Crystal record: Ba6SnO8 (Fm-3m)

Ba6SnO8 was built from Sr6SnO8 (Fm-3m; itself a constructed crystal) by replacing Sr by Ba.

Method
r2SCAN: meta-GGA DFT (VASP), gave the structure
HSE06: hybrid DFT (VASP), relaxed for itself
PBEsol: plane-wave DFT (VASP), relaxed for itself
SevenNet-0: machine-learned potential, relaxed for itself

Computing times, on virtual CPUs of a shared Intel Xeon server
Method | k-points | One run
r2SCAN (VASP) | 5×5×5 | 8.8 min on 2 CPUs
PBEsol (VASP) | 5×5×5 | 5.5 min on 1 CPU
B1WC (VASP) | 2×2×2 | 3.6 min on 16 CPUs
HSE06 (VASP) | 2×2×2 | 5.7 min on 16 CPUs
SevenNet-0 | n/a | under 1 s on 1 CPU
One run is the wall time to compute the 15-atom cell from scratch, at fixed geometry with those k-points, plus any analysis of its bands, orbitals and charges, which differs between methods. Semilocal runs correct the energies, forces and stresses of B1WC (VASP) and HSE06 (VASP) for a coarse k-mesh, and a single run's time leaves them out.

A static permittivity above about 25 can be sensitive to the pseudopotential for Ba. Programs then differ by 10 to 40%, and two that agree can share an error. The HSE06 k-mesh is coarse, which can put its gap about 0.05 eV off.

Structure
Cubic, Fm-3m (No. 225), with a = 10.777 Å
O 8c (1/4, 1/4, 1/4), 24e (0, 0, 0.2004)
Ba 24d (0, 1/4, 1/4)
Sn 4a (0, 0, 0)

Ba has 6 O at 2.69 to 2.75 Å; Sn has 6 O at 2.16 Å.

Properties
Band gap (eV): r2SCAN gives 1.88, HSE06 gives 2.91, PBEsol gives 1.56
Formation energy (eV/atom): r2SCAN gives −2.646, HSE06 gives −2.467, PBEsol gives −2.496, SevenNet-0 gives −2.421
Volume per atom (Å³): r2SCAN gives 20.86, HSE06 gives 20.71, PBEsol gives 20.37, SevenNet-0 gives 21.46
Mean static permittivity: PBEsol gives 26.0
Bulk modulus (GPa): r2SCAN gives 79, PBEsol gives 79, SevenNet-0 gives 68
Harmonic-mean electron mass (m_e): r2SCAN gives 0.426, HSE06 gives 0.431, PBEsol gives 0.408
Harmonic-mean hole mass (m_e): HSE06 gives 1.07
Long-wavelength refractive index: PBEsol gives 1.99

In r2SCAN the gap is direct; the valence edge is mainly O p; the conduction edge is mainly Sn s and Ba d.

Stability
At 0 K, PBEsol finds no imaginary vibration at the zone centre.